Relaxed structures: P63/mmc Mg(0001) on P63/mmc CaIn2P2(10-10)

17 cells of Mg(0001) on 2 of CaIn2P2(10-10), with [5-4-10] along [1-210]; the film is strained by +0.5% and −3.7% in the plane and +0.8% along its normal. The learned potential PET-MAD placed the film on the substrate, for up to three pairs of terminations. DFT then relaxed up to 6 Å on each side of the interface, with the rest of the substrate held and the rest of the film rigid, and the same atoms of each slab alone.

The interface (Ca28In56Mg85P56), relaxed in r2SCAN+rVV10:
225
Lattice="8.0712 0 0 0 17.422 0 0 0 51.2" pbc="T T F"
In 4.032 11.68 6.886
In 8.068 11.68 6.886
In 0 14.463 6.871
In 4.035 14.463 6.871
P 2.015 10.34 7.574
P 6.051 10.34 7.574
P 2.017 15.808 7.562
P 6.053 15.808 7.562
Ca 4.033 0.169 8.906
Ca 8.068 0.169 8.906
Ca 4.033 8.543 8.907
Ca 8.069 8.543 8.907
P 2.014 1.776 9.934
P 6.05 1.776 9.934
P 2.016 6.936 9.929
P 6.052 6.936 9.929
In 2.017 14.475 9.949
In 6.053 14.475 9.949
In 2.015 11.673 9.956
In 6.051 11.673 9.956
In 4.032 2.977 11.023
In 8.067 2.977 11.023
In 4.035 5.742 11.02
In 8.07 5.742 11.02
P 4.033 10.515 11.101
P 8.069 10.515 11.101
P 4.034 15.623 11.1
P 8.07 15.623 11.1
Ca 2.016 0.076 12.266
Ca 6.052 0.076 12.266
Ca 2.015 8.633 12.264
Ca 6.051 8.633 12.264
P 0 1.789 13.442
P 4.036 1.789 13.442
P 0 6.922 13.442
P 4.036 6.922 13.442
In 0 11.677 13.442
In 4.036 11.677 13.442
In 0 14.456 13.442
In 4.036 14.456 13.442
In 2.018 2.966 14.607
In 6.053 2.966 14.607
In 2.018 5.745 14.607
In 6.053 5.745 14.607
P 2.018 10.5 14.607
P 6.053 10.5 14.607
P 2.018 15.633 14.607
P 6.053 15.633 14.607
Ca 0 0 15.772
Ca 4.036 0 15.772
Ca 0 8.711 15.772
Ca 4.036 8.711 15.772
P 2.018 1.789 16.937
P 6.053 1.789 16.937
P 2.018 6.922 16.937
P 6.053 6.922 16.937
In 2.018 11.677 16.937
In 6.053 11.677 16.937
In 2.018 14.456 16.937
In 6.053 14.456 16.937
In 0 2.966 18.102
In 4.036 2.966 18.102
In 0 5.745 18.102
In 4.036 5.745 18.102
P 0 10.5 18.102
P 4.036 10.5 18.102
P 0 15.633 18.102
P 4.036 15.633 18.102
Ca 2.018 0 19.267
Ca 6.053 0 19.267
Ca 2.018 8.711 19.267
Ca 6.053 8.711 19.267
P 0 1.789 20.432
P 4.036 1.789 20.432
P 0 6.922 20.432
P 4.036 6.922 20.432
In 0 11.677 20.432
In 4.036 11.677 20.432
In 0 14.456 20.432
In 4.036 14.456 20.432
In 2.018 2.966 21.597
In 6.053 2.966 21.597
In 2.018 5.745 21.597
In 6.053 5.745 21.597
P 2.018 10.5 21.597
P 6.053 10.5 21.597
P 2.018 15.633 21.597
P 6.053 15.633 21.597
Ca 0 0 22.762
Ca 4.036 0 22.762
Ca 0 8.711 22.762
Ca 4.036 8.711 22.762
P 2.018 1.789 23.927
P 6.053 1.789 23.927
P 2.018 6.922 23.927
P 6.053 6.922 23.927
In 2.018 11.677 23.927
In 6.053 11.677 23.927
In 2.018 14.456 23.927
In 6.053 14.456 23.927
In 0 2.966 25.092
In 4.036 2.966 25.092
In 0 5.745 25.092
In 4.036 5.745 25.092
P 0 10.5 25.092
P 4.036 10.5 25.092
P 0 15.633 25.092
P 4.036 15.633 25.092
Ca 2.026 8.787 26.275
Ca 6.055 8.788 26.276
Ca 2.018 17.345 26.276
Ca 6.056 17.345 26.278
P 0.004 1.794 27.442
P 4.034 1.783 27.415
P 0.012 6.929 27.408
P 4.044 6.918 27.441
In 0.011 11.668 27.494
In 4.044 11.678 27.488
In 0.006 14.454 27.488
In 4.043 14.464 27.493
In 2.03 2.937 28.59
In 6.043 2.947 28.565
In 2.016 5.782 28.582
In 6.079 5.777 28.582
P 2.04 10.526 28.616
P 6.053 10.53 28.612
P 2.014 15.605 28.614
P 6.071 15.604 28.614
Ca 0.01 8.931 29.623
Ca 4.043 17.191 29.639
Ca 4.055 8.895 29.661
Ca 0.012 17.237 29.657
P 5.975 1.542 30.9
P 1.942 7.145 30.949
P 6.184 7.143 30.883
P 2.145 1.581 30.952
In 4.088 3.254 31.381
In 0.01 5.511 31.535
In 0.001 2.736 31.707
In 4.085 6.014 31.758
Mg 1.42 8.906 33.355
Mg 2.809 17.066 33.612
Mg 5.282 1.674 33.669
Mg 0.935 11.967 33.735
Mg 6.65 9.974 33.774
Mg 3.787 10.978 33.797
Mg 6.157 13.012 33.781
Mg 3.298 14.028 33.759
Mg 0.451 15.039 33.782
Mg 5.664 16.062 33.79
Mg 2.314 2.686 33.87
Mg 6.989 6.949 33.864
Mg 8.064 0.66 34.026
Mg 1.849 5.927 34.01
Mg 4.202 7.968 34.081
Mg 4.646 4.682 34.203
Mg 7.566 3.91 34.252
Mg 6.279 0.319 36.52
Mg 3.432 1.317 36.478
Mg 7.737 8.548 36.471
Mg 2.031 10.575 36.473
Mg 7.263 11.61 36.514
Mg 4.399 12.631 36.505
Mg 1.552 13.642 36.516
Mg 6.769 14.674 36.514
Mg 3.913 15.684 36.519
Mg 1.084 16.699 36.548
Mg 2.907 4.412 36.623
Mg 5.339 6.489 36.618
Mg 2.485 7.53 36.568
Mg 4.893 9.584 36.579
Mg 0.592 2.358 36.653
Mg 5.787 3.36 36.655
Mg 0.103 5.498 36.69
Mg 8.029 0.737 39.176
Mg 5.18 1.762 39.176
Mg 2.332 2.787 39.176
Mg 7.554 3.812 39.176
Mg 4.706 4.837 39.176
Mg 1.857 5.861 39.176
Mg 7.079 6.886 39.176
Mg 4.231 7.911 39.176
Mg 1.382 8.936 39.176
Mg 6.605 9.961 39.176
Mg 3.756 10.985 39.176
Mg 0.907 12.01 39.176
Mg 6.13 13.035 39.176
Mg 3.281 14.06 39.176
Mg 0.433 15.085 39.176
Mg 5.655 16.11 39.176
Mg 2.806 17.134 39.176
Mg 6.286 0.337 41.788
Mg 3.437 1.361 41.788
Mg 0.588 2.386 41.788
Mg 5.811 3.411 41.788
Mg 2.962 4.436 41.788
Mg 0.114 5.461 41.788
Mg 5.336 6.486 41.788
Mg 2.487 7.51 41.788
Mg 7.71 8.535 41.788
Mg 4.861 9.56 41.788
Mg 2.013 10.585 41.788
Mg 7.235 11.61 41.788
Mg 4.387 12.634 41.788
Mg 1.538 13.659 41.788
Mg 6.761 14.684 41.788
Mg 3.912 15.709 41.788
Mg 1.063 16.734 41.788
Mg 8.029 0.738 44.423
Mg 5.181 1.763 44.423
Mg 2.332 2.788 44.423
Mg 7.555 3.812 44.423
Mg 4.706 4.837 44.423
Mg 1.857 5.862 44.423
Mg 7.08 6.887 44.423
Mg 4.231 7.912 44.423
Mg 1.383 8.937 44.423
Mg 6.605 9.961 44.423
Mg 3.756 10.986 44.423
Mg 0.908 12.011 44.423
Mg 6.13 13.036 44.423
Mg 3.282 14.061 44.423
Mg 0.433 15.086 44.423
Mg 5.656 16.11 44.423
Mg 2.807 17.135 44.423

The strained slab of P63/mmc Mg(0001) alone (Mg85), relaxed in r2SCAN+rVV10:
85
Lattice="8.0712 0 0 0 17.422 0 0 0 24" pbc="T T F"
Mg 8.049 0.727 6.757
Mg 5.201 1.752 6.757
Mg 2.352 2.775 6.758
Mg 7.576 3.802 6.76
Mg 4.727 4.826 6.756
Mg 1.878 5.851 6.761
Mg 7.101 6.877 6.757
Mg 4.252 7.9 6.757
Mg 1.404 8.924 6.757
Mg 6.625 9.951 6.756
Mg 3.776 10.974 6.757
Mg 0.929 11.999 6.758
Mg 6.152 13.026 6.758
Mg 3.301 14.05 6.759
Mg 0.452 15.074 6.756
Mg 5.675 16.099 6.761
Mg 2.825 17.124 6.766
Mg 6.313 0.311 9.393
Mg 3.465 1.335 9.395
Mg 0.616 2.36 9.391
Mg 5.838 3.386 9.392
Mg 2.99 4.408 9.391
Mg 0.14 5.436 9.393
Mg 5.363 6.459 9.389
Mg 2.515 7.486 9.392
Mg 7.737 8.508 9.394
Mg 4.888 9.535 9.391
Mg 2.039 10.559 9.392
Mg 7.262 11.584 9.392
Mg 4.413 12.608 9.39
Mg 1.564 13.633 9.392
Mg 6.787 14.659 9.393
Mg 3.939 15.682 9.393
Mg 1.091 16.708 9.39
Mg 8.054 0.724 11.998
Mg 5.205 1.749 11.998
Mg 2.357 2.774 11.998
Mg 7.579 3.798 11.998
Mg 4.731 4.823 11.998
Mg 1.882 5.848 11.998
Mg 7.104 6.873 11.998
Mg 4.256 7.898 11.998
Mg 1.407 8.923 11.998
Mg 6.63 9.947 11.998
Mg 3.781 10.972 11.998
Mg 0.932 11.997 11.998
Mg 6.155 13.022 11.998
Mg 3.306 14.047 11.998
Mg 0.458 15.072 11.998
Mg 5.68 16.096 11.998
Mg 2.832 17.121 11.998
Mg 6.311 0.323 14.61
Mg 3.462 1.348 14.61
Mg 0.614 2.373 14.61
Mg 5.836 3.398 14.61
Mg 2.987 4.423 14.61
Mg 0.139 5.447 14.61
Mg 5.361 6.472 14.61
Mg 2.513 7.497 14.61
Mg 7.735 8.522 14.61
Mg 4.886 9.547 14.61
Mg 2.038 10.572 14.61
Mg 7.26 11.596 14.61
Mg 4.412 12.621 14.61
Mg 1.563 13.646 14.61
Mg 6.786 14.671 14.61
Mg 3.937 15.696 14.61
Mg 1.088 16.721 14.61
Mg 8.055 0.725 17.244
Mg 5.206 1.75 17.244
Mg 2.357 2.775 17.244
Mg 7.58 3.799 17.244
Mg 4.731 4.824 17.244
Mg 1.882 5.849 17.244
Mg 7.105 6.874 17.244
Mg 4.256 7.899 17.244
Mg 1.408 8.923 17.244
Mg 6.63 9.948 17.244
Mg 3.781 10.973 17.244
Mg 0.933 11.998 17.244
Mg 6.155 13.023 17.244
Mg 3.307 14.047 17.244
Mg 0.458 15.072 17.244
Mg 5.681 16.097 17.244
Mg 2.832 17.122 17.244
